Relaxed structures: Ta11W

In Ta11W, every W atom was replaced by Cr, Mn or Mo. Each began in the structure of Ta11W, and the atoms and the lattice relaxed within its symmetry.

Ta11W (Cmmm), relaxed in N12 (VASP):
{"group": "Cmmm", "cell": {"a": 4.628, "b": 13.866, "c": 6.543}, "sites": [["Ta", "2a", 0, 0, 0], ["Ta", "4i", 0, 0.3326, 0], ["Ta", "4j", 0, 0.3312, 0.5], ["Ta", "4l", 0, 0.5, 0.255], ["Ta", "8n", 0, 0.164, 0.2526], ["W", "2d", 0, 0, 0.5]]}

Ta11Cr (Cmmm), relaxed in N12 (VASP):
{"group": "Cmmm", "cell": {"a": 4.607, "b": 13.753, "c": 6.506}, "sites": [["Cr", "2d", 0, 0, 0.5], ["Ta", "2a", 0, 0, 0], ["Ta", "4i", 0, 0.332, 0], ["Ta", "4j", 0, 0.3319, 0.5], ["Ta", "4l", 0, 0.5, 0.259], ["Ta", "8n", 0, 0.1612, 0.2558]]}

Ta11Mn (Cmmm), relaxed in PBEsol (Quantum ESPRESSO):
{"group": "Cmmm", "cell": {"a": 4.582, "b": 13.698, "c": 6.504}, "sites": [["Mn", "2d", 0, 0, 0.5], ["Ta", "2a", 0, 0, 0], ["Ta", "4i", 0, 0.3327, 0], ["Ta", "4j", 0, 0.3319, 0.5], ["Ta", "4l", 0, 0.5, 0.2603], ["Ta", "8n", 0, 0.1613, 0.2559]]}

Ta11Mn (Cmmm), relaxed in N12 (VASP):
{"group": "Cmmm", "cell": {"a": 4.616, "b": 13.667, "c": 6.495}, "sites": [["Mn", "2d", 0, 0, 0.5], ["Ta", "2a", 0, 0, 0], ["Ta", "4i", 0, 0.3321, 0], ["Ta", "4j", 0, 0.3319, 0.5], ["Ta", "4l", 0, 0.5, 0.2597], ["Ta", "8n", 0, 0.1609, 0.2565]]}

Ta11Mo (Cmmm), relaxed in PBEsol (Quantum ESPRESSO):
{"group": "Cmmm", "cell": {"a": 4.609, "b": 13.855, "c": 6.545}, "sites": [["Mo", "2d", 0, 0, 0.5], ["Ta", "2a", 0, 0, 0], ["Ta", "4i", 0, 0.3328, 0], ["Ta", "4j", 0, 0.3306, 0.5], ["Ta", "4l", 0, 0.5, 0.2563], ["Ta", "8n", 0, 0.1636, 0.2527]]}

Ta11Mo (Cmmm), relaxed in N12 (VASP):
{"group": "Cmmm", "cell": {"a": 4.627, "b": 13.851, "c": 6.543}, "sites": [["Mo", "2d", 0, 0, 0.5], ["Ta", "2a", 0, 0, 0], ["Ta", "4i", 0, 0.3324, 0], ["Ta", "4j", 0, 0.3304, 0.5], ["Ta", "4l", 0, 0.5, 0.2556], ["Ta", "8n", 0, 0.1634, 0.2528]]}
